Relaxed structures from a DFT study of Sn at the coincidence interface of Cu(111) with O-terminated α-Al2O3(0001)

They can include metastable forms and reference structures, such as a clean host or a free molecule. Learned potentials proposed many of the starting structures, and made any amorphous part.

A periodic cell (Al32Cu89O60Sn), relaxed in r2SCAN with the first 33 atoms held:
182
Lattice="8.8491 2.1896 0 -6.3208 6.5688 0 -5.0566 1.4597 24.2337" pbc="T T T"
Al -5.668 4.018 20.464
Al -1.266 5.081 20.464
Al -8.868 7.306 20.464
Al -4.425 8.388 20.479
Al -0.605 2.545 20.688
Al 3.775 3.622 20.688
Al -3.803 5.859 20.688
Al 0.632 6.928 20.709
O 2.323 3.228 21.606
O -3.418 7.313 21.606
O -5.859 8.053 21.606
O -2.062 2.115 21.668
O -4.718 2.909 21.668
O -0.275 4.017 21.669
O -2.702 4.812 21.668
O -5.242 5.409 21.669
O -1.436 9.169 21.669
O 1.787 5.976 21.751
O -7.97 6.215 21.751
O -0.77 6.404 21.751
Cu -3.16 3.279 22.769
Cu 0.541 5.309 23.058
Cu -6.769 5.469 23.058
Cu -0.724 7.817 23.058
Cu -5.756 3.238 23.263
Cu -1.898 5.547 23.263
Cu -8.148 7.62 23.263
Cu -0.692 3.242 23.363
Cu 1.855 3.245 23.362
Cu -4.363 5.435 23.363
Cu -5.639 7.639 23.362
Cu -10.747 7.728 23.363
Cu -3.169 7.71 23.362
Cu -3.174 3.285 0.86
Cu 0.614 1.137 1.045
Cu 3.11 1.069 1.042
Cu -0.666 3.29 1.048
Cu 1.925 3.267 1.047
Cu 4.427 3.299 1.055
Cu 6.909 3.3 1.056
Cu -1.908 5.441 1.059
Cu -4.431 5.454 1.052
Cu 0.637 5.467 1.131
Cu 3.178 5.491 1.059
Cu -0.658 7.653 1.132
Cu 1.881 7.68 1.132
Cu -0.662 0.392 3.127
Cu 3.151 2.546 3.1
Cu -1.932 2.579 3.081
Cu 0.613 2.577 3.091
Cu 5.671 2.563 3.139
Cu -3.196 4.731 3.088
Cu 1.899 4.742 3.129
Cu -0.661 4.753 3.132
Cu 4.425 4.75 3.091
Cu -4.465 6.934 3.098
Cu -1.937 6.923 3.129
Cu 3.138 6.93 3.133
Cu 0.61 6.938 3.17
Cu 1.865 1.835 5.137
Cu 4.405 1.836 5.174
Cu -0.665 1.852 5.15
Cu -4.459 4.011 5.181
Cu -1.944 4.039 5.164
Cu 0.598 4.031 5.159
Cu 3.148 4.016 5.165
Cu 5.673 4.032 5.176
Cu -5.725 6.197 5.163
Cu -3.207 6.208 5.163
Cu -0.675 6.22 5.194
Cu 1.867 6.197 5.194
Cu 0.612 8.406 5.198
Cu -1.907 1.109 7.246
Cu 0.599 1.075 7.165
Cu -3.197 3.308 7.246
Cu -0.703 3.318 7.195
Cu 1.838 3.297 7.185
Cu 4.407 3.312 7.234
Cu -4.46 5.475 7.238
Cu -1.951 5.521 7.25
Cu 0.567 5.488 7.239
Cu 1.868 7.64 7.247
Cu -3.186 7.704 7.195
Cu 3.112 5.471 7.257
Cu -0.651 7.691 7.254
Cu 0.475 2.491 9.142
Cu 3.06 2.666 9.25
Cu -4.379 7 9.227
Cu -1.965 2.518 9.31
Cu 5.651 2.603 9.305
Cu -5.688 4.74 9.339
Cu -0.76 4.748 9.299
Cu 1.766 4.725 9.272
Cu -3.174 4.793 9.323
Cu 4.386 4.808 9.299
Cu -6.929 6.848 9.28
Cu 0.602 6.95 9.347
Cu -1.906 7.072 9.312
Cu -0.894 1.377 11.346
Cu 1.29 2.706 11.278
Cu 3.062 4.371 11.304
Cu -3.397 1.771 11.369
Cu -1.904 3.685 11.426
Cu -4.342 4.223 11.387
Cu -6.804 5.374 11.419
Cu -2.525 6.066 11.38
Cu -0.398 7.99 11.412
Cu -2.706 8.471 11.424
Sn 0.447 5.263 11.513
Cu -4.942 6.804 11.487
O -0.727 6.445 12.749
O 0.442 1.561 12.803
O -2.006 2.139 12.821
O 2.416 3.231 12.816
O -0.315 3.953 12.821
O 4.156 5.037 12.815
O -5.19 5.398 12.836
O -3.44 7.219 12.823
O -1.449 9.192 12.807
O -2.754 4.803 12.867
O 1.708 5.944 12.86
O 0.973 8.317 12.852
Al -5.663 3.983 13.833
Al -8.831 7.288 13.817
Al -4.41 8.382 13.825
Al -1.289 5.099 13.864
Al -0.616 2.535 14.049
Al 3.813 3.631 14.043
Al -3.798 5.82 14.061
Al 0.651 6.943 14.097
O -3.512 1.732 15.036
O 0.909 2.833 15.035
O 2.791 4.815 15.043
O 0.116 5.46 15.046
O -4.801 7.014 15.04
O -7.461 7.638 15.042
O -0.381 8.105 15.05
O -3.036 8.737 15.034
O -1.631 3.721 15.054
O -4.302 4.354 15.053
O -6.668 5.013 15.062
O -2.257 6.121 15.05
Al -3.152 3.268 15.931
Al 1.272 4.37 15.93
Al -6.311 6.557 15.936
Al -1.893 7.659 15.939
Al -5.682 4.003 16.399
Al -1.259 5.101 16.41
Al -8.841 7.288 16.391
Al -4.421 8.386 16.391
O -2.179 2.263 17.249
O 2.245 3.363 17.241
O -3.253 7.315 17.243
O -5.932 7.91 17.242
O -4.517 2.933 17.251
O -0.093 4.035 17.254
O -2.77 4.626 17.253
O -5.343 5.546 17.256
O 1.655 5.723 17.26
O -7.682 6.218 17.26
O -0.913 6.644 17.264
O -1.499 9.005 17.252
Al -0.626 2.545 18.128
Al 3.795 3.639 18.128
Al -3.789 5.834 18.13
Al 0.638 6.926 18.143
Al -3.159 3.276 18.589
Al 1.27 4.369 18.597
Al -6.318 6.566 18.598
Al -1.897 7.656 18.599
O 0.751 2.864 19.43
O -4.755 6.871 19.431
O -2.943 8.857 19.43
O -3.676 1.781 19.46
O -1.604 3.578 19.458
O -4.195 4.473 19.46
O 2.824 4.695 19.456
O -6.836 5.073 19.488
O 0.235 5.564 19.487
O -2.394 6.148 19.457
O -7.377 7.749 19.456
O -0.346 7.955 19.488

A periodic cell (Al32Cu89O60Sn), relaxed in r2SCAN with the first 33 atoms held:
182
Lattice="8.8491 2.1896 0 -6.3208 6.5688 0 -5.0566 1.4597 24.2337" pbc="T T T"
Al -5.668 4.018 20.464
Al -1.266 5.081 20.464
Al -8.868 7.306 20.464
Al -4.425 8.388 20.479
Al -0.605 2.545 20.688
Al 3.775 3.622 20.688
Al -3.803 5.859 20.688
Al 0.632 6.928 20.709
O 2.323 3.228 21.606
O -3.418 7.313 21.606
O -5.859 8.053 21.606
O -2.062 2.115 21.668
O -4.718 2.909 21.668
O -0.275 4.017 21.669
O -2.702 4.812 21.668
O -5.242 5.409 21.669
O -1.436 9.169 21.669
O 1.787 5.976 21.751
O -7.97 6.215 21.751
O -0.77 6.404 21.751
Cu -3.16 3.279 22.769
Cu 0.541 5.309 23.058
Cu -6.769 5.469 23.058
Cu -0.724 7.817 23.058
Cu -5.756 3.238 23.263
Cu -1.898 5.547 23.263
Cu -8.148 7.62 23.263
Cu -0.692 3.242 23.363
Cu 1.855 3.245 23.362
Cu -4.363 5.435 23.363
Cu -5.639 7.639 23.362
Cu -10.747 7.728 23.363
Cu -3.169 7.71 23.362
Cu -3.149 3.253 0.861
Cu 3.137 1.037 1.044
Cu 0.636 1.108 1.048
Cu 1.947 3.232 1.035
Cu -4.41 5.422 1.048
Cu -0.642 3.259 1.056
Cu 4.45 3.27 1.051
Cu 6.936 3.27 1.063
Cu -1.885 5.407 1.055
Cu 0.658 5.439 1.131
Cu 3.199 5.463 1.059
Cu -0.635 7.622 1.13
Cu 1.904 7.651 1.136
Cu -0.61 0.335 3.139
Cu -1.878 2.516 3.099
Cu 0.662 2.517 3.097
Cu 3.196 2.487 3.091
Cu 5.719 2.502 3.132
Cu -3.148 4.66 3.083
Cu -0.616 4.692 3.137
Cu 1.941 4.681 3.123
Cu 4.472 4.687 3.086
Cu -4.417 6.87 3.093
Cu -1.892 6.858 3.123
Cu 3.186 6.87 3.138
Cu 0.654 6.878 3.171
Cu 1.934 1.739 5.131
Cu 4.472 1.743 5.155
Cu -0.582 1.764 5.178
Cu -4.389 3.907 5.179
Cu -1.868 3.939 5.183
Cu 0.661 3.946 5.165
Cu 3.211 3.925 5.153
Cu 5.749 3.935 5.173
Cu -5.647 6.111 5.174
Cu -3.14 6.1 5.152
Cu -0.612 6.133 5.194
Cu 1.932 6.11 5.194
Cu 0.688 8.324 5.195
Cu 1.91 3.18 7.165
Cu 4.504 3.193 7.203
Cu -4.371 5.321 7.234
Cu 0.645 5.382 7.242
Cu -5.614 7.527 7.206
Cu 1.968 7.535 7.249
Cu -3.1 7.55 7.159
Cu -0.549 7.602 7.23
Cu -1.8 0.997 7.261
Cu -3.106 3.166 7.253
Cu -0.593 3.195 7.255
Cu 3.182 5.341 7.254
Cu -1.855 5.383 7.252
Cu 3.161 2.483 9.109
Cu 0.659 2.3 9.243
Cu -4.252 6.741 9.243
Cu -1.752 6.934 9.229
Cu -1.842 2.405 9.328
Cu 5.784 2.531 9.339
Cu -3.039 4.601 9.311
Cu 1.811 4.559 9.285
Cu 4.414 4.651 9.299
Cu -6.81 6.718 9.322
Cu 0.723 6.805 9.318
Cu -5.604 4.568 9.355
Cu -0.616 4.611 9.358
Cu -2.195 5.985 11.315
Cu -0.328 7.78 11.335
Cu -1.164 1.127 11.386
Cu -3.496 2.051 11.448
Cu -1.674 3.628 11.414
Cu -4.181 4.481 11.414
Cu 2.854 4.898 11.368
Cu 0.393 5.418 11.413
Cu -5.146 6.971 11.425
Cu 2.102 7.383 11.426
Cu 0.796 3.076 11.451
Sn -2.786 8.628 11.491
O 0.4 1.597 12.815
O 2.424 3.218 12.783
O -0.288 3.993 12.849
O -2.76 4.839 12.833
O -5.202 5.449 12.838
O 1.687 5.937 12.821
O -0.78 6.534 12.797
O -3.507 7.262 12.776
O 0.961 8.358 12.8
O -2.043 2.167 12.851
O 4.849 2.673 12.856
O 4.137 5.066 12.855
Al -5.696 4.029 13.831
Al -1.277 5.13 13.825
Al -8.834 7.299 13.835
Al -4.469 8.405 13.857
Al 0.627 6.942 14.044
Al -0.651 2.577 14.057
Al 3.794 3.683 14.098
Al -3.805 5.835 14.05
O 0.887 2.856 15.048
O -6.697 5.038 15.046
O 0.103 5.482 15.044
O -2.273 6.145 15.032
O -4.812 7.028 15.04
O -7.471 7.663 15.047
O -0.384 8.124 15.042
O -3.059 8.759 15.038
O -3.522 1.751 15.058
O -1.655 3.756 15.051
O -4.321 4.377 15.054
O 2.763 4.844 15.052
Al -3.165 3.295 15.936
Al 1.248 4.394 15.938
Al -6.326 6.572 15.933
Al -1.9 7.675 15.93
Al -5.696 4.019 16.398
Al -1.272 5.119 16.392
Al -8.85 7.304 16.399
Al -4.429 8.401 16.406
O 2.236 3.38 17.245
O -3.26 7.325 17.242
O -5.941 7.921 17.244
O -2.187 2.28 17.253
O -4.529 2.948 17.252
O -0.107 4.052 17.253
O -2.778 4.641 17.251
O -5.354 5.56 17.253
O 1.646 5.738 17.263
O -7.691 6.231 17.262
O -0.923 6.657 17.258
O -1.509 9.017 17.25
Al -0.633 2.558 18.13
Al 3.788 3.65 18.13
Al -3.797 5.843 18.129
Al 0.627 6.937 18.142
Al -3.163 3.284 18.59
Al 1.265 4.378 18.6
Al -6.324 6.572 18.599
Al -1.903 7.661 18.597
O 0.747 2.87 19.43
O -4.759 6.875 19.43
O -2.947 8.862 19.429
O -3.679 1.786 19.459
O -1.608 3.583 19.46
O -4.2 4.478 19.459
O 2.82 4.699 19.457
O -6.839 5.078 19.488
O 0.23 5.57 19.487
O -2.397 6.152 19.456
O -7.381 7.755 19.457
O -0.351 7.958 19.486

A periodic cell (Al32Cu89O60Sn), relaxed in r2SCAN with the first 33 atoms held:
182
Lattice="8.8491 2.1896 0 -6.3208 6.5688 0 -5.0566 1.4597 24.2337" pbc="T T T"
Al -5.668 4.018 20.464
Al -1.266 5.081 20.464
Al -8.868 7.306 20.464
Al -4.425 8.388 20.479
Al -0.605 2.545 20.688
Al 3.775 3.622 20.688
Al -3.803 5.859 20.688
Al 0.632 6.928 20.709
O 2.323 3.228 21.606
O -3.418 7.313 21.606
O -5.859 8.053 21.606
O -2.062 2.115 21.668
O -4.718 2.909 21.668
O -0.275 4.017 21.669
O -2.702 4.812 21.668
O -5.242 5.409 21.669
O -1.436 9.169 21.669
O 1.787 5.976 21.751
O -7.97 6.215 21.751
O -0.77 6.404 21.751
Cu -3.16 3.279 22.769
Cu 0.541 5.309 23.058
Cu -6.769 5.469 23.058
Cu -0.724 7.817 23.058
Cu -5.756 3.238 23.263
Cu -1.898 5.547 23.263
Cu -8.148 7.62 23.263
Cu -0.692 3.242 23.363
Cu 1.855 3.245 23.362
Cu -4.363 5.435 23.363
Cu -5.639 7.639 23.362
Cu -10.747 7.728 23.363
Cu -3.169 7.71 23.362
Cu -3.123 3.269 0.855
Cu 0.662 1.124 1.041
Cu 1.97 3.248 1.033
Cu 4.475 3.284 1.046
Cu -4.384 5.437 1.049
Cu 3.224 5.478 1.048
Cu 3.161 1.048 1.052
Cu -0.62 3.273 1.055
Cu 6.959 3.284 1.068
Cu -1.861 5.426 1.059
Cu 0.682 5.453 1.128
Cu -0.614 7.638 1.133
Cu 1.927 7.666 1.131
Cu -0.565 0.36 3.134
Cu -1.831 2.548 3.098
Cu 0.709 2.544 3.091
Cu 3.243 2.517 3.086
Cu 5.763 2.533 3.141
Cu -3.096 4.698 3.088
Cu -0.567 4.722 3.132
Cu 1.991 4.712 3.113
Cu 4.526 4.723 3.07
Cu -4.374 6.897 3.098
Cu -1.846 6.893 3.135
Cu 3.234 6.897 3.126
Cu 0.7 6.91 3.165
Cu 2.005 1.779 5.129
Cu 3.293 3.975 5.128
Cu -0.516 1.798 5.164
Cu 4.532 1.794 5.174
Cu -4.306 3.961 5.167
Cu -1.789 3.99 5.182
Cu 0.738 3.986 5.152
Cu 5.819 3.988 5.174
Cu -5.587 6.14 5.167
Cu -3.071 6.156 5.168
Cu -0.545 6.181 5.191
Cu 2.001 6.157 5.176
Cu 0.747 8.362 5.201
Cu 2.047 3.229 7.137
Cu -0.482 3.227 7.221
Cu 4.598 3.269 7.214
Cu -4.277 5.394 7.241
Cu 0.724 5.449 7.207
Cu 3.298 5.422 7.204
Cu -5.526 7.559 7.177
Cu -3.008 7.624 7.205
Cu -1.72 1.047 7.261
Cu -2.987 3.24 7.255
Cu -1.769 5.451 7.259
Cu 2.03 7.588 7.257
Cu -0.488 7.653 7.255
Cu 1.935 4.669 9.134
Cu 0.868 2.365 9.157
Cu 3.353 2.579 9.2
Cu 5.884 2.573 9.344
Cu -0.516 4.598 9.282
Cu -5.537 4.689 9.31
Cu -2.955 4.683 9.326
Cu 4.564 4.774 9.283
Cu -6.696 6.821 9.317
Cu -4.112 6.847 9.273
Cu -1.664 6.968 9.319
Cu -1.692 2.447 9.351
Cu 0.773 6.891 9.358
Cu 0.39 3.033 11.313
Cu -1.172 1.091 11.412
Cu -1.965 3.663 11.433
Cu 5.304 3.934 11.395
Cu -4.269 4.452 11.382
Cu -6.767 5.3 11.409
Cu 0.053 5.502 11.379
Cu -2.486 6.144 11.38
Cu -5.049 7.053 11.417
Cu -0.475 7.896 11.422
Sn 2.59 4.626 11.479
Cu -2.808 8.516 11.471
O 0.376 1.601 12.791
O -2.074 2.161 12.838
O 2.402 3.214 12.849
O -0.326 3.999 12.824
O -2.791 4.829 12.847
O 4.087 5.062 12.799
O -5.233 5.434 12.826
O 1.679 5.934 12.779
O -3.516 7.242 12.809
O 0.945 8.344 12.828
O 4.819 2.651 12.856
O -0.801 6.542 12.85
Al -1.303 5.123 13.833
Al -8.869 7.298 13.835
Al -4.477 8.388 13.823
Al -5.705 4.044 13.859
Al -0.665 2.568 14.049
Al -3.825 5.847 14.048
Al 3.787 3.625 14.106
Al 0.591 6.941 14.061
O 0.873 2.843 15.038
O -1.667 3.745 15.047
O -4.333 4.372 15.05
O 2.759 4.836 15.041
O -6.72 5.027 15.047
O 0.094 5.467 15.044
O -4.84 7.021 15.036
O -7.492 7.657 15.044
O -3.543 1.75 15.06
O -2.29 6.128 15.05
O -0.402 8.122 15.059
O -3.078 8.735 15.052
Al -3.176 3.29 15.938
Al 1.241 4.378 15.932
Al -6.345 6.569 15.933
Al -1.916 7.661 15.94
Al -5.707 4.01 16.408
Al -1.28 5.111 16.396
Al -8.863 7.298 16.401
Al -4.443 8.39 16.393
O 2.227 3.372 17.241
O -3.273 7.319 17.247
O -5.952 7.915 17.244
O -2.196 2.274 17.254
O -4.537 2.942 17.253
O -0.115 4.044 17.252
O -2.787 4.633 17.253
O -5.363 5.553 17.252
O 1.635 5.73 17.262
O -7.701 6.226 17.263
O -0.931 6.649 17.263
O -1.519 9.01 17.256
Al -0.64 2.553 18.129
Al 3.779 3.644 18.131
Al -3.805 5.838 18.13
Al 0.619 6.932 18.143
Al -3.167 3.28 18.592
Al 1.26 4.373 18.597
Al -6.329 6.57 18.599
Al -1.909 7.658 18.6
O 0.744 2.866 19.429
O -4.764 6.872 19.431
O -2.951 8.86 19.431
O -3.682 1.783 19.46
O -1.611 3.58 19.46
O -4.203 4.476 19.459
O 2.815 4.697 19.456
O -6.841 5.075 19.487
O 0.228 5.567 19.488
O -2.401 6.148 19.457
O -7.384 7.753 19.457
O -0.354 7.956 19.488

A periodic cell (Al32Cu89O60Sn), relaxed in r2SCAN with the first 33 atoms held:
182
Lattice="8.8491 2.1896 0 -6.3208 6.5688 0 -5.0566 1.4597 24.2337" pbc="T T T"
Al -5.668 4.018 20.464
Al -1.266 5.081 20.464
Al -8.868 7.306 20.464
Al -4.425 8.388 20.479
Al -0.605 2.545 20.688
Al 3.775 3.622 20.688
Al -3.803 5.859 20.688
Al 0.632 6.928 20.709
O 2.323 3.228 21.606
O -3.418 7.313 21.606
O -5.859 8.053 21.606
O -2.062 2.115 21.668
O -4.718 2.909 21.668
O -0.275 4.017 21.669
O -2.702 4.812 21.668
O -5.242 5.409 21.669
O -1.436 9.169 21.669
O 1.787 5.976 21.751
O -7.97 6.215 21.751
O -0.77 6.404 21.751
Cu -3.16 3.279 22.769
Cu 0.541 5.309 23.058
Cu -6.769 5.469 23.058
Cu -0.724 7.817 23.058
Cu -5.756 3.238 23.263
Cu -1.898 5.547 23.263
Cu -8.148 7.62 23.263
Cu -0.692 3.242 23.363
Cu 1.855 3.245 23.362
Cu -4.363 5.435 23.363
Cu -5.639 7.639 23.362
Cu -10.747 7.728 23.363
Cu -3.169 7.71 23.362
Cu -3.161 3.289 0.86
Cu 0.626 1.143 1.044
Cu 3.121 1.074 1.043
Cu -0.653 3.294 1.049
Cu 1.936 3.272 1.046
Cu 4.438 3.305 1.05
Cu 6.921 3.304 1.056
Cu -1.896 5.445 1.058
Cu -4.418 5.46 1.054
Cu 0.648 5.473 1.13
Cu 3.189 5.498 1.056
Cu -0.648 7.656 1.13
Cu 1.893 7.687 1.13
Cu -0.638 0.403 3.13
Cu -1.907 2.587 3.083
Cu 0.637 2.586 3.096
Cu 3.174 2.557 3.096
Cu 5.692 2.572 3.13
Cu -3.17 4.739 3.088
Cu -0.637 4.76 3.129
Cu 1.922 4.753 3.124
Cu 4.448 4.761 3.085
Cu -4.442 6.945 3.1
Cu -1.917 6.932 3.127
Cu 3.164 6.945 3.132
Cu 0.633 6.949 3.163
Cu 1.9 1.847 5.144
Cu 4.434 1.847 5.17
Cu -0.625 1.862 5.162
Cu -4.422 4.026 5.172
Cu -1.901 4.044 5.166
Cu 0.633 4.046 5.16
Cu 3.179 4.029 5.157
Cu 5.707 4.043 5.163
Cu -5.689 6.22 5.176
Cu -3.176 6.217 5.162
Cu -0.642 6.235 5.179
Cu 1.902 6.218 5.182
Cu 0.643 8.421 5.188
Cu -1.866 1.122 7.235
Cu 0.651 1.109 7.208
Cu -3.151 3.316 7.229
Cu -0.635 3.324 7.218
Cu 1.877 3.314 7.189
Cu 4.451 3.326 7.218
Cu -4.421 5.483 7.246
Cu -1.902 5.531 7.227
Cu 0.613 5.519 7.215
Cu 3.146 5.489 7.231
Cu -3.147 7.705 7.198
Cu -0.61 7.712 7.241
Cu 1.907 7.67 7.24
Cu 3.105 2.683 9.211
Cu 0.582 2.499 9.265
Cu -1.884 2.552 9.271
Cu 5.725 2.623 9.314
Cu -5.67 4.746 9.332
Cu 1.771 4.75 9.255
Cu -3.076 4.8 9.291
Cu -0.651 4.799 9.259
Cu 4.367 4.836 9.259
Cu -6.866 6.87 9.281
Cu -4.305 6.967 9.256
Cu 0.641 6.974 9.341
Cu -1.85 7.101 9.295
Cu -0.834 1.432 11.324
Cu -1.568 3.869 11.299
Cu -4.261 4.576 11.341
Cu 2.77 4.964 11.358
Cu -6.824 5.348 11.418
Cu 0.349 5.514 11.386
Cu -2.392 6.18 11.407
Cu -0.517 7.867 11.405
Cu -2.958 8.535 11.42
Sn -3.518 1.96 11.477
Cu 1.036 3.176 11.487
Cu -4.997 6.952 11.495
O 0.426 1.573 12.841
O -2.02 2.126 12.826
O 4.879 2.665 12.798
O 2.466 3.207 12.81
O -0.281 3.96 12.829
O -2.756 4.791 12.789
O 1.706 5.929 12.799
O -0.769 6.495 12.804
O -3.45 7.228 12.842
O 0.94 8.324 12.805
O -4.695 2.867 12.864
O -5.2 5.437 12.858
Al -5.698 4.024 13.84
Al -1.271 5.093 13.812
Al -4.413 8.388 13.838
Al -8.807 7.252 13.861
Al 0.628 6.91 14.035
Al -0.611 2.562 14.066
Al 3.782 3.635 14.095
Al -3.798 5.826 14.059
O -3.516 1.727 15.043
O 0.913 2.838 15.05
O -1.649 3.726 15.036
O -4.312 4.359 15.05
O 2.776 4.829 15.048
O -6.696 5.02 15.05
O 0.112 5.453 15.04
O -2.26 6.11 15.035
O -0.378 8.097 15.048
O -4.801 7.017 15.054
O -7.46 7.649 15.05
O -3.035 8.735 15.052
Al -3.16 3.272 15.93
Al 1.261 4.377 15.937
Al -6.316 6.556 15.935
Al -1.891 7.646 15.937
Al -5.69 4.005 16.401
Al -1.264 5.1 16.386
Al -8.846 7.288 16.408
Al -4.424 8.384 16.402
O -4.522 2.933 17.249
O 2.242 3.365 17.246
O -2.772 4.626 17.247
O -3.253 7.311 17.246
O -5.937 7.909 17.248
O -2.183 2.267 17.251
O -0.101 4.037 17.25
O -5.349 5.545 17.255
O 1.651 5.725 17.263
O -7.685 6.218 17.263
O -0.917 6.639 17.259
O -1.502 9.002 17.256
Al -0.629 2.548 18.13
Al 3.792 3.639 18.131
Al -3.792 5.831 18.129
Al 0.631 6.925 18.142
Al -3.159 3.277 18.589
Al 1.269 4.37 18.599
Al -6.32 6.566 18.6
Al -1.9 7.653 18.599
O 0.749 2.865 19.431
O -4.756 6.87 19.431
O -2.945 8.857 19.431
O -3.677 1.782 19.459
O -1.606 3.579 19.459
O -4.197 4.473 19.458
O 2.822 4.695 19.457
O -6.837 5.073 19.488
O 0.233 5.564 19.488
O -2.396 6.146 19.457
O -7.379 7.75 19.457
O -0.349 7.954 19.487

A periodic cell (Al32Cu90O60Sn), relaxed in r2SCAN with the first 33 atoms held:
183
Lattice="8.8491 2.1896 0 -6.3208 6.5688 0 -5.0566 1.4597 24.2337" pbc="T T T"
Al -5.668 4.018 20.464
Al -1.266 5.081 20.464
Al -8.868 7.306 20.464
Al -4.425 8.388 20.479
Al -0.605 2.545 20.688
Al 3.775 3.622 20.688
Al -3.803 5.859 20.688
Al 0.632 6.928 20.709
O 2.323 3.228 21.606
O -3.418 7.313 21.606
O -5.859 8.053 21.606
O -2.062 2.115 21.668
O -4.718 2.909 21.668
O -0.275 4.017 21.669
O -2.702 4.812 21.668
O -5.242 5.409 21.669
O -1.436 9.169 21.669
O 1.787 5.976 21.751
O -7.97 6.215 21.751
O -0.77 6.404 21.751
Cu -3.16 3.279 22.769
Cu 0.541 5.309 23.058
Cu -6.769 5.469 23.058
Cu -0.724 7.817 23.058
Cu -5.756 3.238 23.263
Cu -1.898 5.547 23.263
Cu -8.148 7.62 23.263
Cu -0.692 3.242 23.363
Cu 1.855 3.245 23.362
Cu -4.363 5.435 23.363
Cu -5.639 7.639 23.362
Cu -10.747 7.728 23.363
Cu -3.169 7.71 23.362
Cu -3.176 3.268 0.849
Cu 0.61 1.121 1.037
Cu 3.106 1.053 1.028
Cu 1.921 3.246 1.029
Cu -0.67 3.271 1.04
Cu 4.422 3.284 1.042
Cu 6.905 3.285 1.048
Cu -4.432 5.436 1.038
Cu -1.91 5.421 1.043
Cu 3.175 5.476 1.048
Cu 0.633 5.45 1.116
Cu -0.663 7.637 1.116
Cu 1.879 7.665 1.117
Cu -0.666 0.36 3.107
Cu -1.938 2.543 3.068
Cu 0.607 2.538 3.075
Cu 3.137 2.515 3.073
Cu 5.66 2.532 3.111
Cu -3.195 4.696 3.061
Cu -0.665 4.715 3.103
Cu 1.889 4.708 3.098
Cu 4.417 4.718 3.065
Cu -4.466 6.901 3.075
Cu -1.943 6.891 3.099
Cu 0.604 6.908 3.131
Cu 3.137 6.902 3.106
Cu -0.676 1.788 5.134
Cu 1.851 1.779 5.119
Cu 4.373 1.794 5.127
Cu -4.458 3.967 5.134
Cu -1.941 3.979 5.137
Cu 0.589 3.968 5.125
Cu 3.127 3.974 5.122
Cu 5.652 3.981 5.144
Cu -5.722 6.161 5.132
Cu -3.202 6.159 5.127
Cu -0.677 6.168 5.137
Cu 1.861 6.161 5.134
Cu 0.595 8.361 5.147
Cu 0.582 5.405 7.147
Cu -0.721 7.637 7.147
Cu -1.955 1.039 7.199
Cu 0.58 1.024 7.18
Cu -3.207 3.24 7.205
Cu -0.692 3.211 7.178
Cu 1.837 3.217 7.156
Cu 4.352 3.258 7.188
Cu -4.443 5.427 7.175
Cu -1.933 5.428 7.191
Cu 3.11 5.428 7.173
Cu -3.221 7.619 7.175
Cu 1.857 7.615 7.166
Cu 0.499 6.898 9.086
Cu 0.57 2.461 9.216
Cu 3.101 2.482 9.245
Cu 5.548 2.525 9.219
Cu -0.682 4.609 9.206
Cu 1.842 4.622 9.174
Cu -5.662 4.73 9.177
Cu -4.489 6.863 9.249
Cu -2.002 6.902 9.241
Cu -1.992 2.477 9.266
Cu -3.169 4.68 9.274
Cu 4.366 4.71 9.271
Cu -7.001 6.87 9.255
Cu -0.731 6.03 11.088
Cu 0.39 8.376 11.117
Cu 1.86 1.736 11.205
Cu -0.76 1.849 11.229
Sn 1.822 6.241 11.195
Cu 0.693 3.892 11.304
Cu 3.181 3.894 11.273
Cu -4.409 3.987 11.344
Cu -3.303 6.064 11.278
Cu -3.282 1.772 11.387
Cu -1.918 3.892 11.416
Cu -1.955 7.987 11.696
Cu -6.085 6.397 11.752
O -1.993 2.151 12.813
O 2.373 3.228 12.836
O -0.337 3.975 12.846
O -2.741 4.869 12.834
O 4.112 5.02 12.827
O -3.449 7.264 12.811
O -5.879 8.105 12.775
O 4.9 2.733 12.859
O -5.106 5.317 12.867
O -7.787 6.132 12.896
O -0.753 6.595 12.872
O 1.667 5.834 13.067
Al -1.252 5.158 13.826
Al -8.789 7.302 13.841
Al -4.426 8.397 13.831
Al -5.658 3.974 13.914
Al -0.628 2.584 14.058
Al 3.799 3.637 14.075
Al -3.777 5.83 14.084
Al 0.646 6.944 14.106
O 0.906 2.843 15.042
O -1.642 3.754 15.05
O -4.803 7.022 15.037
O -3.038 8.738 15.046
O -3.503 1.748 15.056
O -4.29 4.367 15.086
O 2.816 4.811 15.114
O -6.664 5.023 15.108
O 0.109 5.475 15.089
O -2.256 6.137 15.063
O -7.444 7.67 15.057
O -0.362 8.132 15.074
Al -3.142 3.28 15.944
Al 1.268 4.38 15.946
Al -1.883 7.669 15.947
Al -6.308 6.57 15.95
Al -5.68 4.012 16.44
Al -1.258 5.111 16.4
Al -8.84 7.301 16.403
Al -4.415 8.393 16.398
O -2.174 2.272 17.262
O -4.509 2.942 17.279
O 2.242 3.365 17.257
O -0.096 4.042 17.265
O -2.761 4.634 17.267
O -5.338 5.558 17.279
O 1.657 5.728 17.289
O -7.68 6.232 17.278
O -0.914 6.652 17.276
O -3.251 7.322 17.252
O -5.925 7.917 17.252
O -1.498 9.014 17.264
Al -0.622 2.551 18.132
Al 3.794 3.643 18.135
Al -3.781 5.841 18.136
Al 0.635 6.935 18.147
Al -3.156 3.281 18.597
Al 1.268 4.374 18.604
Al -6.315 6.57 18.606
Al -1.896 7.66 18.602
O 0.751 2.867 19.439
O -4.753 6.875 19.44
O -2.942 8.859 19.438
O -3.674 1.784 19.47
O -1.604 3.58 19.468
O -4.193 4.476 19.47
O 2.822 4.696 19.466
O -6.835 5.078 19.498
O 0.234 5.567 19.497
O -2.393 6.153 19.465
O -7.375 7.752 19.464
O -0.347 7.957 19.495
